Relaxed point defects in AsPB2 (Pna21)

Each is one defect in a periodic cell, named by the atoms that it adds and removes. Nearby atoms may have rearranged, and its site needn't be the most stable one. Unless it was free, the lattice is the bulk crystal's, which may come from another functional.

One interstitial H atom (As16B32HP16, charge +1), loosely relaxed in r2SCAN:
65
Lattice="-5.6719 -6.5539 5.4333 5.6719 -6.5539 5.4333 -5.6719 6.5539 5.4333" pbc="T T T"
As -0.484 -0.793 2.704
B -0.425 -4.012 4.671
B -3.265 0.788 4.674
B -3.391 -2.372 4.796
B -0.533 -0.857 4.782
P -5.284 -2.418 5.346
As -5.188 -5.705 5.414
As 0.482 -5.713 5.419
As -2.349 -4.064 5.416
As 3.306 -4.072 5.413
P 0.452 -2.431 5.407
P -2.391 -0.797 5.403
As -5.185 0.841 5.418
As -2.362 2.491 5.421
P -5.221 4.122 5.411
H -4.266 -2.963 7.289
B -5.451 -2.508 7.312
B -2.426 -7.283 7.38
B 3.262 -7.297 7.401
B 0.43 -2.49 7.384
B -2.402 -0.697 7.373
B -5.251 4.065 7.387
B 0.538 -5.675 7.495
B -5.152 -5.642 7.493
B -2.247 -4.152 7.499
B 3.321 -4.147 7.494
B -5.137 0.91 7.493
B -2.312 2.434 7.496
As -3.328 -8.982 8.132
As 2.341 -8.992 8.14
As -0.504 -7.342 8.118
P -3.294 -5.695 8.13
P 2.374 -5.728 8.131
P -6.19 -4.106 8.132
P -0.408 -4.09 8.128
As -6.151 -0.769 8.142
As -0.467 -0.787 8.14
P -3.29 0.863 8.131
P -6.124 2.485 8.128
As -3.082 -2.404 8.229
B -0.449 -10.58 10.085
B -3.273 -5.762 10.105
B -6.114 -4.016 10.107
B -0.417 -4.018 10.107
B -8.935 0.789 10.107
B -3.269 0.786 10.107
B -3.37 -8.927 10.21
B -0.557 -7.379 10.188
B -9.043 -2.372 10.211
B -6.202 -0.852 10.217
B -0.53 -0.851 10.223
B -3.362 -2.38 10.262
P -2.398 -7.344 10.835
As -5.194 -5.714 10.846
P -5.232 -2.434 10.835
P -8.064 -0.796 10.839
As -2.341 -4.084 10.864
P -2.38 -0.785 10.859
B -2.408 -7.294 12.815
B -5.254 -2.491 12.818
B -5.142 -5.648 12.923
B -2.31 -4.131 12.941
P -6.13 -4.078 13.549
As -3.325 -8.986 13.566
P -3.283 -5.711 13.562

One interstitial H atom (As16B32HP16, charge -1), loosely relaxed in r2SCAN:
65
Lattice="-5.6719 -6.5539 5.4333 5.6719 -6.5539 5.4333 -5.6719 6.5539 5.4333" pbc="T T T"
As -0.501 -0.814 2.717
B -0.426 -4.046 4.674
B -3.25 0.765 4.706
B -3.36 -2.404 4.826
B -0.526 -0.868 4.782
P 0.455 -2.452 5.378
P -5.193 4.098 5.427
As -5.17 -5.745 5.45
As 0.499 -5.731 5.452
As -2.348 -4.11 5.459
As 3.34 -4.094 5.47
P -5.216 -2.457 5.452
P -2.376 -0.819 5.454
As -5.174 0.82 5.451
As -2.331 2.46 5.459
H -1.249 -2.469 6.667
B -0.122 -2.507 7.193
B -2.4 -7.327 7.426
B 3.251 -7.319 7.417
B -5.251 -2.516 7.434
B -2.451 -0.721 7.437
B -5.249 4.04 7.412
B -5.142 -5.696 7.53
B 0.538 -5.669 7.533
B -2.359 -4.214 7.549
B -5.141 0.895 7.529
B -2.294 2.401 7.539
B 3.398 -4.155 7.552
P -6.135 2.455 8.142
As -3.311 -9.019 8.166
As 2.349 -9.016 8.172
As -0.478 -7.369 8.173
P -3.311 -5.777 8.168
P 2.395 -5.725 8.159
P -6.108 -4.113 8.165
P -0.498 -4.132 8.155
As -3.329 -2.464 8.169
As -6.149 -0.804 8.17
As -0.519 -0.774 8.169
P -3.307 0.85 8.165
B -0.414 -10.597 10.146
B -3.252 -5.806 10.147
B -6.08 -4.045 10.144
B -0.414 -4.036 10.131
B -8.922 0.747 10.134
B -3.25 0.77 10.144
B -3.365 -2.401 10.249
B -0.519 -0.88 10.246
B -3.346 -8.961 10.252
B -0.522 -7.431 10.256
B -8.984 -2.403 10.252
B -6.185 -0.873 10.251
P -2.373 -7.383 10.892
As -5.172 -5.742 10.887
As -2.342 -4.095 10.878
P -5.217 -2.456 10.88
P -8.037 -0.828 10.882
P -2.378 -0.824 10.872
B -2.387 -7.329 12.872
B -5.248 -2.513 12.861
B -5.132 -5.672 12.968
B -2.313 -4.157 12.959
As -3.294 -9.024 13.624
P -3.276 -5.748 13.59
P -6.113 -4.095 13.599

One interstitial H atom (As16B32HP16, atomic moments summing to 0.6 μB), relaxed in r2SCAN:
65
Lattice="-5.6719 -6.5539 5.4333 5.6719 -6.5539 5.4333 -5.6719 6.5539 5.4333" pbc="T T T"
As -0.478 -0.795 2.701
B -0.426 -4.018 4.669
B -3.262 0.777 4.671
B -3.398 -2.379 4.809
B -0.532 -0.862 4.779
As -5.183 -5.702 5.407
As 0.484 -5.725 5.409
As -2.351 -4.066 5.422
As 3.304 -4.082 5.405
P -5.299 -2.435 5.357
P 0.45 -2.437 5.406
P -2.388 -0.805 5.41
As -5.183 0.825 5.411
As -2.358 2.485 5.408
P -5.224 4.118 5.402
B -5.559 -2.508 7.267
B -2.434 -7.29 7.374
B 3.272 -7.299 7.409
B 0.424 -2.495 7.385
B -2.359 -0.697 7.377
B -5.249 4.059 7.383
B 0.541 -5.69 7.488
B -5.156 -5.635 7.485
B -2.239 -4.172 7.493
B 3.306 -4.17 7.488
B -5.146 0.886 7.49
B -2.321 2.422 7.485
H -4.401 -2.635 7.64
As -3.326 -8.99 8.124
As 2.34 -8.996 8.14
As -0.511 -7.347 8.105
P -3.3 -5.695 8.122
P 2.367 -5.742 8.127
P -6.211 -4.101 8.103
P -0.407 -4.111 8.12
As -6.198 -0.786 8.118
As -0.443 -0.76 8.129
P -3.293 0.837 8.122
P -6.116 2.476 8.126
As -2.851 -2.418 8.308
B -0.452 -10.583 10.064
B -3.272 -5.764 10.098
B -6.111 -4.015 10.081
B -0.415 -4.029 10.101
B -8.932 0.79 10.101
B -3.268 0.773 10.1
B -3.372 -8.934 10.205
B -0.557 -7.399 10.174
B -9.046 -2.378 10.203
B -6.209 -0.859 10.197
B -0.522 -0.846 10.214
B -3.315 -2.379 10.272
P -2.401 -7.349 10.828
As -5.192 -5.709 10.837
P -5.217 -2.435 10.808
P -8.065 -0.8 10.831
As -2.331 -4.09 10.878
P -2.368 -0.786 10.874
B -2.437 -7.278 12.811
B -5.261 -2.492 12.801
B -5.123 -5.623 12.914
B -2.296 -4.134 12.948
P -6.138 -4.077 13.53
As -3.33 -8.995 13.555
P -3.289 -5.696 13.554
